Relaxed structures from a DFT study of N in place of O at the 180° domain wall on (010) in polar orthorhombic (Pca21) HfO2

They can include metastable forms and reference structures, such as a clean host or a free molecule. Learned potentials proposed many of the starting structures, and made any amorphous part.

The defect with the wall at one place (Hf72NO143, charge -1), relaxed in r2SCAN+rVV10:
216
Lattice="5.0433 5.2312 0 -5.0433 5.2312 0 -0.0006 0.0002 45.3435" pbc="T T T"
O -1.293 1.548 -0.001
O 1.265 3.754 0.011
O -1.256 4.082 0.016
O 3.788 4.082 0.016
O -3.815 6.288 0.001
O 1.228 6.288 0.001
O -1.293 6.779 -0.001
O 1.265 8.986 0.011
Hf 0.055 2.522 1.203
Hf -2.465 5.317 1.204
Hf 2.578 5.317 1.204
Hf 0.055 7.753 1.203
O 1.78 1.887 2.236
O -0.743 5.956 2.237
O 4.301 5.956 2.237
O 1.78 7.118 2.236
O -0.801 3.368 2.83
O -3.323 4.474 2.83
O 1.72 4.474 2.83
O -0.801 8.6 2.83
Hf -2.536 2.763 3.874
Hf 2.507 2.763 3.874
Hf -0.014 5.079 3.875
Hf -0.014 10.311 3.875
O -1.261 1.416 4.871
O -3.783 6.428 4.871
O 1.26 6.428 4.871
O -1.261 6.647 4.871
O 1.263 3.819 5.24
O -1.258 4.025 5.24
O 3.785 4.025 5.24
O 1.263 9.051 5.24
Hf -0.001 2.454 6.226
Hf -2.522 5.391 6.226
Hf 2.521 5.391 6.226
Hf -0.001 7.685 6.226
O 1.812 1.916 7.219
O -0.71 5.93 7.219
O 4.333 5.929 7.219
O 1.812 7.148 7.219
O -0.71 3.314 7.915
O -3.232 4.532 7.915
O 1.811 4.532 7.915
O -0.71 8.546 7.915
Hf -2.523 2.777 8.908
Hf 2.52 2.777 8.908
Hf -0.001 5.07 8.909
Hf -0.001 10.302 8.909
O -1.259 1.411 9.894
O -3.781 6.437 9.894
O 1.263 6.437 9.894
O -1.259 6.642 9.894
O 1.259 3.815 10.263
O -1.263 4.034 10.263
O 3.781 4.034 10.263
O 1.259 9.046 10.263
Hf -0.015 2.467 11.261
Hf -2.537 5.382 11.26
Hf 2.506 5.382 11.26
Hf -0.015 7.699 11.261
O 1.72 1.863 12.303
O -0.802 5.987 12.304
O 4.241 5.987 12.304
O 1.72 7.094 12.303
O -0.744 3.344 12.898
O -3.266 4.506 12.897
O 1.777 4.506 12.897
O -0.744 8.575 12.898
Hf -2.47 2.709 13.932
Hf 2.574 2.709 13.932
Hf 0.054 5.144 13.931
Hf 0.054 10.376 13.931
O -1.258 1.477 15.123
O 1.226 3.683 15.136
O -1.297 4.174 15.133
O 3.747 4.174 15.133
O -3.779 6.38 15.117
O 1.265 6.38 15.117
O -1.258 6.708 15.123
O 1.226 8.914 15.136
Hf -0.103 2.713 16.369
Hf -2.623 5.149 16.368
Hf 2.421 5.149 16.368
Hf -0.104 7.944 16.37
O -1.819 3.357 17.373
O 3.224 3.357 17.373
O -4.341 4.51 17.372
O 0.702 4.509 17.372
O 0.806 1.851 17.945
O -1.716 6.015 17.944
O 3.327 6.015 17.945
O 0.806 7.082 17.945
Hf -0.005 0.16 19.035
Hf -0.005 5.391 19.034
Hf -2.528 7.707 19.036
Hf 2.516 7.706 19.036
O 1.228 3.819 19.999
O -1.294 4.048 19.998
O 3.749 4.048 19.999
O 1.228 9.05 19.998
O -1.27 1.419 20.367
O -3.792 6.448 20.367
O 1.251 6.448 20.367
O -1.27 6.651 20.366
Hf -0.022 2.792 21.389
Hf -2.541 5.077 21.388
Hf 2.501 5.078 21.388
Hf -0.02 8.021 21.386
O -1.844 3.314 22.343
O -4.362 4.553 22.342
O 0.679 4.555 22.341
O -1.84 8.548 22.341
O 0.709 1.926 23.046
O -1.81 5.945 23.045
O 3.228 5.944 23.049
O 0.708 7.159 23.049
Hf 0.005 0.177 24.069
Hf 0.009 5.414 24.075
Hf -2.512 7.69 24.07
Hf 2.523 7.691 24.077
O 1.256 3.848 24.995
O -1.273 4.026 24.998
O 3.776 4.024 25.003
O 1.248 9.078 25.009
O -1.245 1.401 25.407
O -3.765 6.463 25.397
O 1.276 6.469 25.411
O -1.245 6.636 25.404
Hf 0.009 2.799 26.392
Hf -2.518 5.072 26.411
Hf 2.53 5.064 26.418
Hf -0.008 8.039 26.423
O -1.822 3.308 27.348
O 0.687 4.566 27.338
O -4.326 4.552 27.374
O -1.834 8.543 27.353
O 0.715 1.931 28.041
O -1.784 5.935 28.073
O 3.223 5.937 28.09
O 0.718 7.165 28.089
Hf 0.045 0.202 29.123
Hf 0.035 5.412 29.08
Hf -2.522 7.644 29.134
Hf 2.548 7.683 29.077
O 1.291 3.901 30.004
O -1.231 3.992 30.012
O 1.283 9.056 30.043
O 3.815 3.998 30.058
O -1.274 1.385 30.449
O -1.189 6.603 30.445
N -3.757 6.485 30.452
O 1.29 6.472 30.453
Hf 0.052 2.758 31.369
Hf -2.515 5.087 31.366
Hf 2.546 5.059 31.395
Hf 0.034 8.02 31.405
O -1.826 3.278 32.388
O -4.338 4.522 32.419
O 0.724 4.529 32.389
O -1.815 8.523 32.394
O -1.83 5.905 33.123
O 3.213 5.893 33.132
O 0.693 7.148 33.128
O 0.666 1.941 33.161
Hf 0.007 0.166 34.081
Hf 0.005 5.386 34.065
Hf -2.521 7.663 34.07
Hf 2.535 7.673 34.058
O 1.278 3.832 35.073
O -1.243 3.996 35.071
O 3.798 3.993 35.07
O 1.28 9.059 35.074
O -1.268 1.385 35.479
O -3.784 6.441 35.486
O 1.251 6.436 35.473
O -1.267 6.614 35.471
Hf 0.008 2.772 36.407
Hf -2.512 5.051 36.409
Hf 2.528 5.056 36.404
Hf 0.009 7.999 36.403
O -1.81 3.305 37.431
O -4.333 4.518 37.429
O 0.709 4.519 37.431
O -1.812 8.536 37.428
O 0.681 1.917 38.138
O -1.839 5.91 38.136
O 3.202 5.908 38.137
O 0.683 7.147 38.135
Hf -0.018 0.154 39.09
Hf -0.017 5.385 39.091
Hf -2.54 7.674 39.09
Hf 2.503 7.672 39.091
O 1.254 3.813 40.111
O -1.268 4.015 40.11
O 3.775 4.015 40.11
O 1.253 9.044 40.11
O -1.291 1.412 40.48
O -3.813 6.415 40.479
O 1.23 6.415 40.479
O -1.291 6.644 40.479
Hf -0.003 2.757 41.442
Hf -2.525 5.072 41.443
Hf 2.519 5.072 41.444
Hf -0.004 7.988 41.443
O -1.715 3.38 42.532
O -4.237 4.449 42.533
O 0.806 4.449 42.533
O -1.715 8.611 42.532
O 0.705 1.875 43.105
O -1.817 5.954 43.106
O 3.226 5.953 43.106
O 0.705 7.106 43.105
Hf 2.42 2.519 44.109
Hf -0.099 5.314 44.11
Hf 4.944 5.314 44.11
Hf 2.42 7.75 44.109

The defect with the wall at one place (Hf72NO143, charge -1), relaxed in r2SCAN+rVV10:
216
Lattice="5.0433 5.2312 0 -5.0433 5.2312 0 -0.0006 0.0002 45.3435" pbc="T T T"
O -1.274 1.548 0.001
O -3.795 6.288 -0.001
O 1.248 6.288 -0.001
O -1.274 6.779 0.001
Hf 0.055 2.519 1.235
Hf -2.469 5.314 1.234
Hf 2.575 5.314 1.234
Hf 0.055 7.75 1.235
O 1.77 1.875 2.239
O -0.751 5.953 2.238
O 4.293 5.954 2.238
O 1.77 7.106 2.239
O -0.854 3.38 2.811
O -3.375 4.449 2.811
O 1.669 4.449 2.811
O -0.854 8.611 2.811
Hf -2.565 2.757 3.901
Hf 2.478 2.756 3.902
Hf -0.044 5.072 3.901
Hf -0.043 10.303 3.901
O -1.277 1.413 4.865
O -3.799 6.415 4.865
O 1.244 6.415 4.864
O -1.277 6.643 4.864
O 1.221 3.813 5.233
O -1.3 4.015 5.234
O 3.743 4.015 5.233
O 1.221 9.043 5.233
Hf -0.029 2.442 6.254
Hf -2.551 5.384 6.254
Hf 2.492 5.385 6.253
Hf -0.029 7.672 6.253
O 1.794 1.917 7.206
O -0.728 5.908 7.207
O 4.314 5.91 7.207
O 1.792 7.147 7.209
O -0.757 3.305 7.916
O -3.279 4.518 7.914
O 1.765 4.519 7.913
O -0.759 8.536 7.913
Hf -2.578 2.768 8.941
Hf 2.466 2.771 8.937
Hf -0.054 5.055 8.939
Hf -0.057 10.282 8.935
O -1.302 1.382 9.872
O -3.828 6.441 9.857
O 1.223 6.436 9.871
O -1.301 6.616 9.864
O 1.196 3.832 10.27
O -1.324 3.993 10.274
O 3.717 3.995 10.272
O 1.194 9.059 10.27
Hf -0.048 2.431 11.273
Hf -2.576 5.397 11.263
Hf 2.469 5.386 11.279
Hf -0.061 7.673 11.286
O 1.807 1.941 12.182
O -0.74 5.893 12.211
O 4.304 5.905 12.22
O 1.781 7.147 12.215
O -0.755 3.292 12.949
O -3.276 4.521 12.924
O 1.749 4.528 12.953
O -0.743 8.509 12.956
Hf -2.604 2.789 13.938
Hf -0.072 5.059 13.949
Hf 2.422 2.757 13.975
Hf -0.055 10.319 13.979
N 1.188 1.254 14.891
O 1.184 6.472 14.89
O -1.295 6.616 14.894
O 3.663 6.602 14.897
O 1.183 3.901 15.34
O -1.341 3.997 15.285
O 3.704 3.991 15.331
O 1.191 9.056 15.301
Hf -0.048 2.413 16.21
Hf -2.615 5.433 16.221
Hf 2.439 5.411 16.264
Hf -0.074 7.682 16.266
O 1.758 1.93 17.302
O -0.75 5.937 17.254
O 4.258 5.935 17.27
O 1.756 7.165 17.255
O -0.735 3.311 17.989
O -3.288 4.551 17.969
O 1.787 4.564 18.006
O -0.748 8.539 17.995
Hf -2.562 2.807 18.921
Hf -0.056 5.064 18.925
Hf -0.052 10.303 18.933
Hf 2.465 2.798 18.952
O -1.324 1.404 19.938
O -3.847 6.463 19.945
O 1.198 6.469 19.931
O -1.324 6.631 19.936
O 1.218 3.848 20.348
O -1.302 4.023 20.34
O 3.747 4.025 20.345
O 1.226 9.078 20.333
Hf -0.057 2.458 21.273
Hf -2.574 5.407 21.274
Hf 2.465 5.413 21.268
Hf -0.049 7.691 21.266
O 1.765 1.925 22.296
O -0.754 5.943 22.293
O 4.284 5.944 22.297
O 1.766 7.158 22.293
O -0.729 3.316 23.001
O -3.25 4.552 23.001
O 1.796 4.555 23.001
O -0.725 8.545 23
Hf -2.55 2.79 23.957
Hf 2.496 2.791 23.954
Hf -0.027 5.078 23.955
Hf -0.028 10.308 23.955
O -1.3 1.419 24.976
O -3.821 6.447 24.975
O 1.223 6.448 24.975
O -1.299 6.65 24.975
O 1.246 3.819 25.344
O -1.276 4.048 25.344
O 3.768 4.048 25.344
O 1.246 9.05 25.345
Hf -0.042 2.475 26.306
Hf -2.564 5.391 26.308
Hf 2.479 5.391 26.308
Hf -0.043 7.706 26.307
O 1.669 1.852 27.397
O -0.852 6.014 27.397
O 4.191 6.015 27.398
O 1.669 7.083 27.397
O -0.75 3.357 27.969
O -3.271 4.51 27.971
O 1.773 4.51 27.971
O -0.75 8.588 27.969
Hf -2.465 2.713 28.973
Hf 2.578 2.713 28.973
Hf 0.054 5.149 28.974
Hf 0.054 10.381 28.975
O -1.309 1.477 30.218
O 1.249 3.683 30.207
O -1.272 4.174 30.209
O 3.771 4.174 30.209
O -3.832 6.381 30.225
O 1.212 6.381 30.225
O -1.309 6.708 30.219
O 1.249 8.915 30.207
Hf -0.099 2.709 31.411
Hf -2.623 5.144 31.411
Hf 2.42 5.144 31.412
Hf -0.099 7.94 31.411
O -1.825 3.343 32.444
O 3.218 3.343 32.444
O 0.697 4.506 32.445
O 0.697 9.737 32.446
O 0.754 1.863 33.039
O -1.767 5.987 33.04
O 3.276 5.987 33.039
O 0.754 7.094 33.039
Hf -0.032 0.151 34.083
Hf -0.032 5.382 34.083
Hf -2.553 7.698 34.082
Hf 2.49 7.698 34.082
O 1.216 3.815 35.08
O -1.306 4.034 35.08
O 3.737 4.034 35.08
O 1.215 9.046 35.08
O -1.31 1.411 35.449
O -3.831 6.437 35.449
O 1.212 6.437 35.449
O -1.31 6.643 35.449
Hf -0.045 2.777 36.435
Hf -2.567 5.07 36.435
Hf 2.476 5.07 36.434
Hf -0.045 8.008 36.435
O -1.859 3.314 37.427
O 3.184 3.314 37.428
O 0.663 4.533 37.428
O 0.663 9.764 37.428
O 0.662 1.917 38.124
O -1.859 5.929 38.124
O 3.184 5.929 38.124
O 0.662 7.148 38.124
Hf -0.046 0.161 39.117
Hf -0.046 5.392 39.117
Hf -2.567 7.685 39.117
Hf 2.476 7.685 39.117
O 1.211 3.82 40.103
O -1.31 4.025 40.103
O 3.733 4.025 40.103
O 1.211 9.051 40.103
O -1.307 1.416 40.472
O -3.829 6.428 40.473
O 1.215 6.428 40.473
O -1.307 6.647 40.472
Hf -0.032 2.764 41.469
Hf -2.554 5.08 41.469
Hf 2.489 5.08 41.469
Hf -0.032 7.995 41.469
O -1.768 3.368 42.513
O -4.289 4.475 42.513
O 0.754 4.475 42.513
O -1.768 8.599 42.513
O 0.695 1.887 43.108
O -1.826 5.956 43.106
O 3.217 5.956 43.107
O 0.695 7.118 43.108
Hf 2.421 2.522 44.141
Hf -0.102 5.318 44.141
Hf 4.941 5.318 44.14
Hf 2.421 7.753 44.141
O 1.209 3.755 45.331
O -1.313 4.082 45.327
O 3.73 4.082 45.328
O 1.209 8.986 45.332

The defect with the wall at one place (Hf72NO143, charge -1), relaxed in r2SCAN+rVV10:
216
Lattice="5.0433 5.2312 0 -5.0433 5.2312 0 -0.0006 0.0002 45.3435" pbc="T T T"
Hf 0.085 2.527 1.22
Hf -2.435 5.323 1.221
Hf 2.609 5.323 1.221
Hf 0.085 7.758 1.22
O 1.804 1.889 2.231
O -0.718 5.965 2.232
O 4.325 5.965 2.232
O 1.804 7.12 2.231
O -0.808 3.389 2.807
O -3.33 4.465 2.808
O 1.714 4.465 2.808
O -0.808 8.62 2.807
Hf -2.523 2.768 3.888
Hf 2.52 2.768 3.888
Hf -0.001 5.085 3.888
Hf -0.001 10.316 3.888
O -1.236 1.427 4.86
O -3.758 6.428 4.861
O 1.285 6.428 4.861
O -1.236 6.658 4.861
O 1.267 3.824 5.226
O -1.255 4.031 5.226
O 3.788 4.031 5.226
O 1.267 9.055 5.226
Hf 0.014 2.458 6.241
Hf -2.507 5.397 6.241
Hf 2.536 5.397 6.241
Hf 0.014 7.689 6.242
O 1.828 1.925 7.209
O -0.694 5.931 7.209
O 4.349 5.931 7.209
O 1.827 7.156 7.209
O -0.711 3.326 7.902
O -3.232 4.531 7.902
O 1.811 4.531 7.902
O -0.71 8.556 7.902
Hf -2.517 2.78 8.923
Hf 2.526 2.78 8.923
Hf 0.005 5.077 8.923
Hf 0.004 10.309 8.924
O -1.241 1.42 9.884
O -3.763 6.438 9.884
O 1.28 6.439 9.884
O -1.241 6.649 9.885
O 1.255 3.82 10.251
O -1.266 4.038 10.253
O 3.777 4.037 10.252
O 1.256 9.051 10.252
Hf -0.008 2.474 11.28
Hf -2.53 5.386 11.277
Hf 2.515 5.387 11.276
Hf -0.006 7.702 11.276
O 1.74 1.876 12.287
O -0.786 5.983 12.292
O 4.262 5.981 12.286
O 1.738 7.107 12.291
O -0.755 3.349 12.895
O -3.277 4.503 12.89
O 1.767 4.505 12.885
O -0.751 8.583 12.889
Hf 2.571 2.711 13.945
Hf 0.049 10.379 13.944
Hf -2.484 2.713 13.957
Hf 0.049 5.154 13.952
O -1.215 1.492 15.098
O 1.204 3.683 15.125
O -1.329 4.193 15.129
O 3.724 4.186 15.13
O -3.733 6.373 15.076
O 1.314 6.371 15.088
O -1.212 6.731 15.099
O 1.193 8.915 15.143
Hf -0.111 2.725 16.376
Hf 2.418 5.147 16.396
Hf -2.644 5.158 16.397
Hf -0.137 7.964 16.413
O -1.813 3.373 17.375
O 3.208 3.376 17.381
O -4.323 4.494 17.4
O 0.692 4.517 17.357
O 0.857 1.827 17.875
O -1.666 6.039 17.927
O 3.351 6.042 17.942
O 0.834 7.076 17.946
Hf 0.02 5.4 19.037
Hf 2.531 7.704 19.033
Hf 0.028 0.189 19.074
Hf -2.535 7.661 19.086
O 1.265 3.883 19.977
O -1.26 4.022 19.989
O 3.788 4.025 20.032
O 1.253 9.037 20.018
O -1.304 1.401 20.39
N -3.785 6.48 20.388
O 1.262 6.462 20.394
O -1.215 6.623 20.384
Hf 0.028 2.755 21.334
Hf -2.545 5.096 21.332
Hf 2.52 5.069 21.362
Hf 0.007 8.018 21.374
O -1.838 3.283 22.353
O -4.352 4.522 22.386
O 0.708 4.528 22.356
O -1.832 8.528 22.36
O 0.662 1.937 23.116
O -1.835 5.914 23.077
O 3.208 5.9 23.089
O 0.688 7.145 23.084
Hf -0.002 0.168 24.047
Hf -0.006 5.388 24.03
Hf -2.531 7.666 24.036
Hf 2.526 7.677 24.023
O 1.267 3.834 25.034
O -1.254 3.998 25.032
O 3.787 3.995 25.031
O 1.269 9.062 25.035
O -1.275 1.386 25.44
O -3.792 6.446 25.448
O 1.243 6.44 25.434
O -1.275 6.614 25.433
Hf -0.001 2.776 26.372
Hf -2.521 5.052 26.374
Hf 2.519 5.057 26.369
Hf -0.001 8.003 26.368
O -1.829 3.3 27.383
O -4.353 4.528 27.382
O 0.69 4.529 27.383
O -1.832 8.53 27.38
O 0.675 1.924 28.105
O -1.845 5.907 28.104
O 3.197 5.905 28.104
O 0.677 7.155 28.102
Hf -0.01 0.162 29.058
Hf -0.009 5.394 29.059
Hf -2.531 7.669 29.058
Hf 2.512 7.667 29.06
O 1.259 3.832 30.048
O -1.263 3.999 30.048
O 3.78 3.999 30.047
O 1.258 9.063 30.048
O -1.278 1.386 30.452
O -3.8 6.445 30.452
O 1.244 6.445 30.452
O -1.278 6.618 30.452
Hf -0.007 2.777 31.395
Hf -2.529 5.056 31.395
Hf 2.515 5.055 31.396
Hf -0.007 8.008 31.396
O -1.837 3.3 32.397
O -4.359 4.532 32.397
O 0.684 4.532 32.396
O -1.837 8.531 32.397
O 0.676 1.923 33.117
O -1.846 5.91 33.117
O 3.197 5.909 33.117
O 0.676 7.155 33.117
Hf -0.012 0.163 34.083
Hf -0.012 5.394 34.083
Hf -2.534 7.67 34.083
Hf 2.51 7.67 34.083
O 1.253 3.832 35.063
O -1.269 4.003 35.063
O 3.774 4.003 35.063
O 1.253 9.063 35.063
O -1.277 1.389 35.464
O -3.799 6.445 35.464
O 1.244 6.445 35.464
O -1.277 6.621 35.464
Hf -0.008 2.777 36.42
Hf -2.53 5.058 36.421
Hf 2.513 5.058 36.421
Hf -0.008 8.008 36.42
O -1.831 3.305 37.417
O -4.353 4.53 37.417
O 0.691 4.53 37.417
O -1.831 8.537 37.417
O 0.682 1.919 38.126
O -1.84 5.917 38.126
O 3.203 5.917 38.126
O 0.682 7.151 38.126
Hf -0.017 0.159 39.106
Hf -0.017 5.39 39.106
Hf -2.539 7.678 39.106
Hf 2.505 7.678 39.106
O 1.246 3.819 40.096
O -1.276 4.019 40.096
O 3.767 4.019 40.097
O 1.246 9.05 40.096
O -1.278 1.413 40.468
O -3.8 6.426 40.468
O 1.244 6.426 40.468
O -1.278 6.644 40.468
Hf 0 2.762 41.456
Hf -2.521 5.077 41.457
Hf 2.522 5.077 41.457
Hf 0 7.993 41.456
O -1.731 3.369 42.508
O -4.253 4.47 42.508
O 0.79 4.471 42.508
O -1.731 8.6 42.508
O 0.725 1.886 43.1
O -1.798 5.953 43.101
O 3.246 5.953 43.101
O 0.725 7.117 43.1
Hf -0.071 0.089 44.128
Hf -0.071 5.32 44.128
Hf -2.594 7.754 44.127
Hf 2.449 7.754 44.127
O -1.247 1.553 45.336
O 1.25 3.76 45.325
O -1.271 4.086 45.329
O 3.772 4.086 45.329
O -3.77 6.294 45.338
O 1.274 6.294 45.338
O -1.247 6.784 45.336
O 1.25 8.992 45.325

The defect with the wall at one place (Hf72NO143, charge -1), relaxed in r2SCAN+rVV10:
216
Lattice="5.0433 5.2312 0 -5.0433 5.2312 0 -0.0006 0.0002 45.3435" pbc="T T T"
Hf 0.089 2.523 1.216
Hf -2.433 5.321 1.216
Hf 2.61 5.321 1.216
Hf 0.089 7.755 1.216
O 1.811 1.887 2.229
O -0.711 5.958 2.229
O 4.333 5.958 2.229
O 1.811 7.118 2.229
O -0.795 3.381 2.812
O -3.316 4.464 2.811
O 1.727 4.464 2.812
O -0.794 8.612 2.812
Hf -2.514 2.764 3.885
Hf 2.53 2.764 3.885
Hf 0.008 5.08 3.885
Hf 0.008 10.312 3.885
O -1.228 1.419 4.858
O -3.75 6.425 4.859
O 1.293 6.425 4.858
O -1.228 6.65 4.858
O 1.279 3.821 5.228
O -1.242 4.023 5.228
O 3.801 4.023 5.228
O 1.279 9.053 5.228
Hf 0.027 2.45 6.236
Hf -2.495 5.394 6.236
Hf 2.548 5.394 6.237
Hf 0.027 7.681 6.237
O 1.85 1.925 7.202
O -0.672 5.919 7.202
O 4.372 5.919 7.202
O 1.85 7.156 7.202
O -0.689 3.314 7.908
O -3.211 4.53 7.908
O 1.832 4.53 7.908
O -0.689 8.544 7.908
Hf -2.507 2.78 8.921
Hf 2.536 2.779 8.921
Hf 0.014 5.064 8.921
Hf 0.014 10.296 8.921
O -1.233 1.398 9.865
O -3.755 6.446 9.865
O 1.289 6.447 9.864
O -1.233 6.628 9.864
O 1.27 3.835 10.262
O -1.251 4.009 10.262
O 3.792 4.009 10.262
O 1.27 9.066 10.263
Hf 0.017 2.447 11.262
Hf -2.503 5.397 11.262
Hf 2.539 5.399 11.26
Hf 0.018 7.676 11.26
O 1.847 1.926 12.215
O -0.675 5.917 12.217
O 4.366 5.919 12.217
O 1.845 7.157 12.219
O -0.689 3.313 12.929
O -3.21 4.53 12.928
O 1.833 4.532 12.925
O -0.69 8.544 12.925
Hf -2.508 2.772 13.95
Hf 2.536 2.777 13.943
Hf 0.017 5.071 13.949
Hf 0.013 10.297 13.943
O -1.228 1.407 14.9
O -3.757 6.44 14.885
O 1.297 6.434 14.9
O -1.232 6.638 14.889
O 1.265 3.82 15.268
O -1.255 4.02 15.276
O 3.786 4.027 15.272
O 1.263 9.049 15.273
Hf 0.01 2.462 16.294
Hf -2.519 5.387 16.28
Hf 2.531 5.38 16.301
Hf -0.007 7.701 16.309
O 1.777 1.884 17.272
O -0.761 5.95 17.279
O 4.275 5.982 17.315
O 1.749 7.099 17.316
O -0.714 3.325 17.933
O -3.243 4.506 17.903
O 1.78 4.51 17.911
O -0.735 8.536 17.923
Hf -2.454 2.719 18.955
Hf 2.533 2.687 18.995
Hf -4.945 5.182 18.989
Hf 0.06 5.172 18.961
O -1.27 4.162 20.149
O -1.207 6.693 20.128
O -1.326 1.462 20.189
O 1.256 3.796 20.157
O 3.783 4.161 20.165
O 1.255 6.425 20.159
N -3.788 6.472 20.157
O 1.257 8.942 20.157
Hf -0.02 2.687 21.321
Hf -2.627 5.185 21.327
Hf 2.455 5.172 21.356
Hf -0.073 7.949 21.36
O -1.795 3.306 22.392
O -4.329 4.506 22.41
O 0.734 4.509 22.405
O -1.814 8.558 22.383
O 0.742 1.882 23.039
O -1.758 5.983 22.999
O 3.278 5.952 23.034
O 0.767 7.099 22.999
Hf -0.007 0.156 24.035
Hf -0.014 5.38 24.015
Hf -2.537 7.694 24.022
Hf 2.522 7.702 24.007
O 1.25 3.82 25.046
O -1.27 4.028 25.043
O 3.771 4.021 25.039
O 1.252 9.05 25.041
O -1.294 1.407 25.425
O -3.813 6.44 25.429
O 1.22 6.435 25.415
O -1.299 6.638 25.415
Hf -0.02 2.777 26.373
Hf -2.54 5.066 26.372
Hf 2.499 5.071 26.366
Hf -0.019 8.004 26.366
O -1.838 3.313 27.389
O -4.361 4.531 27.386
O 0.683 4.533 27.389
O -1.839 8.543 27.385
O 0.671 1.927 28.099
O -1.849 5.919 28.098
O 3.193 5.917 28.098
O 0.673 7.157 28.096
Hf -0.021 0.167 29.054
Hf -0.02 5.4 29.056
Hf -2.542 7.678 29.054
Hf 2.501 7.676 29.056
O 1.249 3.837 30.05
O -1.273 4.007 30.05
O 3.77 4.007 30.049
O 1.248 9.068 30.049
O -1.291 1.394 30.451
O -3.812 6.449 30.451
O 1.231 6.45 30.451
O -1.291 6.627 30.451
Hf -0.017 2.782 31.393
Hf -2.539 5.063 31.393
Hf 2.504 5.062 31.393
Hf -0.018 8.013 31.393
O -1.845 3.307 32.398
O -4.367 4.537 32.398
O 0.676 4.537 32.398
O -1.845 8.539 32.398
O 0.667 1.929 33.117
O -1.855 5.915 33.117
O 3.189 5.915 33.117
O 0.667 7.16 33.117
Hf -0.02 0.169 34.08
Hf -0.02 5.4 34.08
Hf -2.542 7.675 34.08
Hf 2.501 7.676 34.08
O 1.246 3.837 35.064
O -1.275 4.007 35.064
O 3.768 4.007 35.064
O 1.246 9.068 35.064
O -1.286 1.395 35.465
O -3.807 6.449 35.465
O 1.236 6.449 35.465
O -1.286 6.626 35.465
Hf -0.015 2.781 36.418
Hf -2.536 5.063 36.418
Hf 2.507 5.063 36.418
Hf -0.015 8.012 36.418
O -1.836 3.31 37.418
O -4.357 4.533 37.418
O 0.686 4.533 37.418
O -1.836 8.542 37.418
O 0.676 1.924 38.127
O -1.846 5.92 38.127
O 3.197 5.92 38.127
O 0.676 7.155 38.127
Hf -0.021 0.162 39.103
Hf -0.021 5.394 39.103
Hf -2.543 7.681 39.103
Hf 2.5 7.681 39.103
O 1.244 3.822 40.097
O -1.278 4.021 40.097
O 3.765 4.022 40.097
O 1.244 9.053 40.097
O -1.283 1.416 40.469
O -3.804 6.427 40.469
O 1.239 6.427 40.469
O -1.283 6.647 40.469
Hf -0.001 2.764 41.453
Hf -2.523 5.08 41.453
Hf 2.52 5.08 41.453
Hf -0.001 7.995 41.453
O -1.73 3.372 42.509
O -4.252 4.471 42.509
O 0.791 4.471 42.509
O -1.73 8.604 42.509
O 0.723 1.889 43.101
O -1.798 5.954 43.101
O 3.245 5.954 43.101
O 0.723 7.12 43.101
Hf -0.072 0.09 44.124
Hf -0.072 5.321 44.124
Hf -2.594 7.754 44.124
Hf 2.449 7.754 44.124
O -1.249 1.551 45.336
O 1.259 3.76 45.331
O -1.262 4.084 45.332
O 3.781 4.084 45.332
O -3.77 6.293 45.337
O 1.273 6.293 45.337
O -1.249 6.782 45.336
O 1.259 8.992 45.33
